Relaxed crystal structures

PtVO2 (C2/m), relaxed in r2SCAN+U:
{"group": "C2/m", "cell": {"a": 5.093, "b": 2.894, "c": 6.362, "beta": 103.87}, "sites": [["Pt", "2a", 0, 0, 0], ["V", "2d", 0, 0.5, 0.5], ["O", "4i", 0.1083, 0, 0.3262]]}

PtVO2 (Pm), relaxed in r2SCAN+U:
{"group": "Pm", "cell": {"a": 4.629, "b": 2.872, "c": 28.842, "beta": 90.35}, "sites": [["V", "1a", 0, 0, 0], ["V", "1b", 0.4966, 0.5, 0.0758], ["V", "1a", 0.0121, 0, 0.1531], ["V", "1b", 0.5097, 0.5, 0.229], ["V", "1a", 0.0126, 0, 0.3047], ["V", "1b", 0.5207, 0.5, 0.3807], ["V", "1a", 0.0112, 0, 0.458], ["V", "1b", 0.5206, 0.5, 0.5338], ["O", "1b", 0.0807, 0.5, 0.9584], ["O", "1b", 0.7629, 0.5, 0.023], ["O", "1a", 0.2875, 0, 0.0382], ["O", "1a", 0.6986, 0, 0.1021], ["O", "1b", 0.1981, 0.5, 0.1158], ["O", "1b", 0.8057, 0.5, 0.1796], ["O", "1a", 0.3027, 0, 0.1945], ["O", "1a", 0.7089, 0, 0.2596], ["O", "1b", 0.2094, 0.5, 0.2742], ["O", "1b", 0.8082, 0.5, 0.3393], ["O", "1a", 0.3125, 0, 0.3542], ["O", "1a", 0.7096, 0, 0.418], ["O", "1b", 0.2114, 0.5, 0.4317], ["O", "1b", 0.8055, 0.5, 0.4956], ["O", "1a", 0.2818, 0, 0.5107], ["O", "1a", 0.6042, 0, 0.5754], ["Pt", "1a", 0.6278, 0, 0.6458], ["Pt", "1b", 0.1282, 0.5, 0.65], ["Pt", "1a", 0.2786, 0, 0.7285], ["Pt", "1b", 0.776, 0.5, 0.7266], ["Pt", "1b", 0.4348, 0.5, 0.8061], ["Pt", "1a", -0.0634, 0, 0.8066], ["Pt", "1a", 0.6026, 0, 0.8839], ["Pt", "1b", 0.1053, 0.5, 0.888]]}

PtVO2 (Cmc21), relaxed in r2SCAN+U:
{"group": "Cmc2_1", "cell": {"a": 2.811, "b": 85.887, "c": 4.657}, "sites": [["Pt", "4a", 0, 0.0134, 0], ["Pt", "4a", 0, 0.0418, 0.496], ["Pt", "4a", 0, 0.068, 0.9823], ["Pt", "4a", 0, 0.4308, 0.9829], ["Pt", "4a", 0, 0.4594, 0.4959], ["Pt", "4a", 0, 0.486, 0], ["V", "4a", 0, 0.1072, 0.3807], ["V", "4a", 0, 0.1584, 0.3753], ["V", "4a", 0, 0.2107, 0.3763], ["V", "4a", 0, 0.2631, 0.376], ["V", "4a", 0, 0.3155, 0.3763], ["V", "4a", 0, 0.3674, 0.3746], ["O", "4a", 0, 0.1206, 0.6605], ["O", "4a", 0, 0.1424, 0.0762], ["O", "4a", 0, 0.1738, 0.6859], ["O", "4a", 0, 0.1953, 0.0648], ["O", "4a", 0, 0.2261, 0.6869], ["O", "4a", 0, 0.2477, 0.0648], ["O", "4a", 0, 0.2785, 0.6869], ["O", "4a", 0, 0.3, 0.0649], ["O", "4a", 0, 0.331, 0.6839], ["O", "4a", 0, 0.3526, 0.0708], ["O", "4a", 0, 0.3853, 0.6409], ["O", "4a", 0, 0.4069, 0.9662]]}
